Relaxed structures: Al0.875Ga0.125Sb/AlAs0.0625Sb0.9375 on GaSb(001)

Each layer is strained to the substrate's lattice, and an alloy is one quasirandom cell.

A superlattice of the two layers (Al45As2Ga3Sb46), relaxed in r2SCAN:
96
Lattice="8.6394 0 0 0 8.6394 0 0 0 37.0946" pbc="T T T"
Al 0.021 4.319 0.747
Ga 4.298 4.32 0.749
Al 0.002 0 0.782
Al 4.318 0 0.786
Sb 2.159 0.001 2.338
Sb 6.48 0 2.33
Sb 2.165 4.318 2.322
Sb 6.472 4.319 2.282
Al 2.162 2.163 3.883
Al 6.476 2.167 3.868
Al 2.162 6.477 3.878
Al 6.476 6.472 3.867
Sb 4.325 2.162 5.436
Sb 8.634 2.164 5.432
Sb 4.322 6.477 5.43
Sb 8.636 6.475 5.426
Al 4.322 4.323 6.99
Al 8.636 4.323 6.989
Al 4.323 8.636 6.987
Al 8.635 8.636 6.987
Sb 2.161 0 8.541
Sb 2.159 4.319 8.538
Sb 6.479 4.326 8.547
Sb 6.478 8.633 8.55
Al 2.161 2.164 10.098
Al 6.478 2.163 10.098
Al 2.16 6.475 10.095
Ga 6.476 6.476 10.096
Sb 8.637 2.162 11.648
Sb 4.327 6.471 11.648
Sb 8.63 6.477 11.64
Sb 4.322 2.169 11.656
Ga 4.327 4.322 13.205
Al 8.631 4.321 13.203
Al 4.324 8.638 13.198
Al 8.636 8.637 13.195
Sb 2.165 4.322 14.739
Sb 2.16 8.636 14.742
Sb 6.48 0 14.753
Sb 6.472 4.32 14.78
Al 6.477 2.141 16.328
Al 2.163 2.16 16.293
Al 2.163 6.48 16.297
Al 6.477 6.499 16.329
Sb 0.02 2.139 17.864
Sb 4.3 2.136 17.869
Sb 0.019 6.501 17.865
Sb 4.301 6.504 17.871
Al 0.008 4.32 19.38
Al 4.312 4.32 19.381
Al 0.109 0 19.471
Al 4.211 0 19.475
As 2.159 0 20.926
Sb 6.481 0 20.915
Sb 2.16 4.32 20.931
Sb 6.48 4.32 20.922
Al 2.16 2.055 22.378
Al 2.16 6.585 22.378
Al 6.48 2.154 22.466
Al 6.48 6.486 22.466
Sb 0.022 2.143 23.979
Sb 4.298 2.143 23.978
Sb 0.022 6.497 23.979
Sb 4.298 6.497 23.978
Al 0.001 0 25.548
Al 4.32 0 25.548
Al 0.016 4.32 25.524
Al 4.304 4.32 25.524
Sb 2.16 0 27.094
Sb 6.48 0 27.094
Sb 2.16 4.32 27.092
Sb 6.48 4.32 27.093
Al 2.16 2.16 28.639
Al 2.16 6.48 28.639
Al 6.48 2.144 28.663
Al 6.48 6.495 28.663
Sb 0.017 2.138 30.207
Sb 4.303 2.138 30.207
Sb 0.017 6.502 30.207
Sb 4.303 6.502 30.206
Al 0.006 4.32 31.718
Al 4.315 4.32 31.718
Al 0.106 0 31.808
Al 4.214 0 31.806
As 2.162 0 33.257
Sb 6.478 0 33.252
Sb 2.161 4.32 33.265
Sb 6.48 4.32 33.26
Al 2.162 2.054 34.708
Al 2.162 6.586 34.708
Al 6.479 2.155 34.802
Al 6.479 6.485 34.802
Sb 0.026 2.14 36.305
Sb 4.296 2.144 36.311
Sb 0.026 6.499 36.305
Sb 4.296 6.495 36.312
